Relaxed structures from a DFT study of the etch step (*O)SiF3 + HF(g) → *OH + SiF4(g) (HF breaking the last Si-O back bond; once the site has reacted with 1 HF) on α-quartz SiO2(0001) with 9.7 geminal silanols per nm²

They can include metastable forms and reference structures, such as a clean host or a free molecule. Learned potentials proposed many of the starting structures, and made any amorphous part.

A slab (F4H28O82Si35), relaxed in r2SCAN+rVV10 with the first 56 atoms held:
149
Lattice="12.8783 0 0 -6.4392 11.153 0 0 0 25" pbc="T T F"
O 4.898 0.035 6
H 0.004 0.703 6.009
O 0.299 1.628 6
H 8.283 2.296 6.009
O 8.578 3.221 6
H 3.683 3.89 6.009
O 3.978 4.815 6
H -0.916 5.483 6.009
O -0.621 6.408 6
H 7.363 7.076 6.009
O 7.658 8.001 6
H 2.764 8.669 6.009
O 3.058 9.595 6
H -1.836 10.263 6.009
H 6.634 0.006 6.192
H 2.035 1.599 6.192
H 10.314 3.192 6.192
H 5.714 4.786 6.192
H 1.115 6.379 6.192
H -3.484 7.972 6.192
H 4.794 9.565 6.192
O 7.541 0.274 6.441
O 2.942 1.867 6.441
O -1.658 3.46 6.441
O 6.621 5.053 6.441
O 2.022 6.647 6.441
O -2.578 8.24 6.441
O 5.701 9.833 6.441
Si 4.106 0.968 7.098
Si -0.493 2.562 7.098
Si 7.786 4.155 7.098
Si 3.187 5.748 7.098
Si -1.413 7.341 7.098
Si 6.866 8.935 7.098
Si 2.267 10.528 7.098
O 9.677 0.513 7.697
O 5.077 2.107 7.697
O 0.478 3.7 7.697
O 8.757 5.293 7.697
O 4.157 6.887 7.697
O -0.442 8.48 7.697
O -5.042 10.073 7.697
O -0.869 1.538 8.291
O 7.41 3.131 8.291
O 2.81 4.724 8.291
O -1.789 6.317 8.291
O 6.49 7.911 8.291
O 1.891 9.504 8.291
O -2.709 11.097 8.291
Si 10.744 0.739 8.89
Si 6.144 2.333 8.89
Si 1.545 3.926 8.89
Si -3.054 5.519 8.89
Si 5.225 7.113 8.89
Si 0.625 8.706 8.89
Si -3.974 10.299 8.89
O 6.637 0.913 9.472
O 2.048 2.516 9.491
O 10.304 4.107 9.494
O 5.697 5.691 9.479
O 1.082 7.291 9.515
O -3.497 8.883 9.483
O 4.796 10.473 9.474
O 10.037 1.567 10.077
O 5.479 3.159 10.105
O 0.855 4.757 10.089
O 9.138 6.381 10.095
O 4.533 7.94 10.089
O -0.071 9.544 10.082
O -4.64 11.136 10.102
Si 1.754 1.482 10.696
Si 9.987 3.058 10.684
Si 5.422 4.659 10.692
Si 0.822 6.241 10.719
Si -3.727 7.874 10.721
Si 4.468 9.439 10.669
Si -0.119 11.039 10.677
O 4.855 0.134 11.299
O 0.275 1.69 11.312
O 8.52 3.29 11.304
O 3.957 4.836 11.341
O 2.998 9.678 11.283
O -0.61 6.428 11.439
O 7.763 8.206 11.492
O 7.415 0.088 11.849
O -1.78 3.241 11.84
O 6.55 4.922 11.819
O 1.969 6.453 11.837
O -2.549 8.102 11.794
O 5.576 9.645 11.827
O 2.849 1.692 11.872
Si 2.315 10.577 12.443
Si 4.141 0.951 12.496
Si -0.455 2.577 12.455
Si 7.847 4.207 12.459
Si 3.249 5.726 12.491
Si -1.329 7.367 12.543
Si 6.855 9 12.552
O 9.789 0.556 12.929
O 0.566 3.704 12.97
O 8.937 5.269 12.983
O 4.305 6.808 13.031
O -0.276 8.457 13.1
O 5.18 1.984 13.158
O -5.201 10.327 13.184
H -5.83 11.034 13.422
O -2.757 11.066 13.642
O -0.808 1.594 13.702
O 7.399 3.31 13.715
O 1.974 9.667 13.734
O 2.801 4.82 13.753
O -1.851 6.558 13.833
O 6.429 8.095 13.796
Si 10.755 0.778 14.218
Si 6.236 2.381 14.329
Si 1.506 4.003 14.259
Si -3.004 5.51 14.299
Si 5.226 7.151 14.322
Si 0.756 8.776 14.306
F -3.827 8.708 14.383
Si -3.743 10.268 14.609
O -2.084 4.247 14.766
O 4.97 10.596 14.814
O 2.106 2.667 14.945
O 7.067 1.146 14.965
O 6.016 5.909 14.98
O 1.484 7.493 14.966
H 10.38 3.432 15.115
H 4.53 9.777 15.108
H 6.712 0.265 15.201
H -0.335 4.768 15.223
H 5.631 5.051 15.247
H 1.052 6.632 15.157
H 8.971 1.556 15.3
O 9.935 1.703 15.284
O 0.628 4.941 15.271
H 3.343 7.785 15.335
O 5.464 3.294 15.437
H 8.013 6.125 15.375
O 4.296 7.995 15.364
O 0.004 9.721 15.41
H 1.554 2.099 15.488
O 8.963 6.007 15.526
F -4.827 11.067 15.455
H -0.915 9.546 15.653
F -2.701 10.146 15.904
H 4.814 2.831 15.985
H 4.019 0.431 16.659
F 4.212 1.305 16.947

A slab (F4H28O82Si35), relaxed in r2SCAN+rVV10 with the first 56 atoms held:
149
Lattice="12.8783 0 0 -6.4392 11.153 0 0 0 25" pbc="T T F"
O 4.898 0.035 6
H 0.004 0.703 6.009
O 0.299 1.628 6
H 8.283 2.296 6.009
O 8.578 3.221 6
H 3.683 3.89 6.009
O 3.978 4.815 6
H -0.916 5.483 6.009
O -0.621 6.408 6
H 7.363 7.076 6.009
O 7.658 8.001 6
H 2.764 8.669 6.009
O 3.058 9.595 6
H -1.836 10.263 6.009
H 6.634 0.006 6.192
H 2.035 1.599 6.192
H 10.314 3.192 6.192
H 5.714 4.786 6.192
H 1.115 6.379 6.192
H -3.484 7.972 6.192
H 4.794 9.565 6.192
O 7.541 0.274 6.441
O 2.942 1.867 6.441
O -1.658 3.46 6.441
O 6.621 5.053 6.441
O 2.022 6.647 6.441
O -2.578 8.24 6.441
O 5.701 9.833 6.441
Si 4.106 0.968 7.098
Si -0.493 2.562 7.098
Si 7.786 4.155 7.098
Si 3.187 5.748 7.098
Si -1.413 7.341 7.098
Si 6.866 8.935 7.098
Si 2.267 10.528 7.098
O 9.677 0.513 7.697
O 5.077 2.107 7.697
O 0.478 3.7 7.697
O 8.757 5.293 7.697
O 4.157 6.887 7.697
O -0.442 8.48 7.697
O -5.042 10.073 7.697
O -0.869 1.538 8.291
O 7.41 3.131 8.291
O 2.81 4.724 8.291
O -1.789 6.317 8.291
O 6.49 7.911 8.291
O 1.891 9.504 8.291
O -2.709 11.097 8.291
Si 10.744 0.739 8.89
Si 6.144 2.333 8.89
Si 1.545 3.926 8.89
Si -3.054 5.519 8.89
Si 5.225 7.113 8.89
Si 0.625 8.706 8.89
Si -3.974 10.299 8.89
O 6.638 0.913 9.472
O 2.049 2.516 9.49
O 10.306 4.107 9.494
O 5.698 5.692 9.481
O 1.082 7.291 9.515
O -3.496 8.883 9.483
O 4.796 10.473 9.474
O 10.038 1.567 10.077
O 5.478 3.159 10.105
O 0.855 4.757 10.089
O 9.136 6.381 10.094
O 4.532 7.94 10.089
O -0.072 9.544 10.082
O -4.641 11.136 10.101
Si 1.751 1.482 10.695
Si 9.987 3.058 10.684
Si 5.422 4.659 10.693
Si 0.822 6.241 10.719
Si -3.728 7.874 10.72
Si 4.467 9.439 10.668
Si -0.12 11.039 10.677
O 4.853 0.137 11.297
O 0.272 1.692 11.308
O 8.519 3.291 11.303
O 3.956 4.838 11.341
O 2.997 9.679 11.283
O -0.611 6.427 11.436
O 7.76 8.207 11.488
O 7.412 0.087 11.85
O -1.781 3.242 11.842
O 6.549 4.92 11.822
O 1.968 6.452 11.838
O -2.552 8.099 11.795
O 5.575 9.647 11.827
O 2.844 1.691 11.873
Si 2.313 10.576 12.444
Si 4.138 0.95 12.495
Si -0.456 2.575 12.455
Si 7.846 4.204 12.46
Si 3.247 5.725 12.492
Si -1.331 7.365 12.542
Si 6.854 9 12.55
O 9.785 0.556 12.932
O 0.567 3.7 12.973
O 8.936 5.266 12.987
O 4.302 6.807 13.034
O -0.279 8.457 13.098
O 5.174 1.984 13.159
O -5.2 10.325 13.184
H -5.826 11.036 13.422
O -2.756 11.061 13.639
O -0.808 1.588 13.698
O 7.399 3.302 13.713
O 1.971 9.664 13.733
O 2.801 4.817 13.752
O -1.848 6.552 13.832
O 6.429 8.094 13.793
Si 10.756 0.772 14.218
Si 6.232 2.379 14.329
Si 1.509 3.996 14.26
Si -3.002 5.507 14.3
Si 5.228 7.149 14.321
Si 0.753 8.773 14.305
F -3.828 8.699 14.372
Si -3.743 10.259 14.603
O -2.082 4.243 14.767
O 4.972 10.588 14.807
O 2.116 2.658 14.938
O 7.055 1.143 14.969
O 6.02 5.908 14.977
O 1.483 7.488 14.96
H 10.383 3.429 15.119
H 4.535 9.77 15.108
H 6.703 0.259 15.199
H -0.331 4.755 15.229
H 5.638 5.048 15.241
H 1.05 6.631 15.159
H 8.978 1.55 15.308
O 9.942 1.695 15.291
O 0.633 4.924 15.282
H 3.349 7.785 15.34
O 5.462 3.3 15.432
H 8.019 6.128 15.376
O 4.301 7.995 15.367
O 0 9.714 15.41
H 1.585 2.112 15.523
O 8.967 6.004 15.528
F -4.824 11.05 15.459
H -0.924 9.548 15.639
F -2.695 10.131 15.895
H 4.787 2.853 15.961
H 3.991 0.43 16.655
F 4.135 1.317 16.929
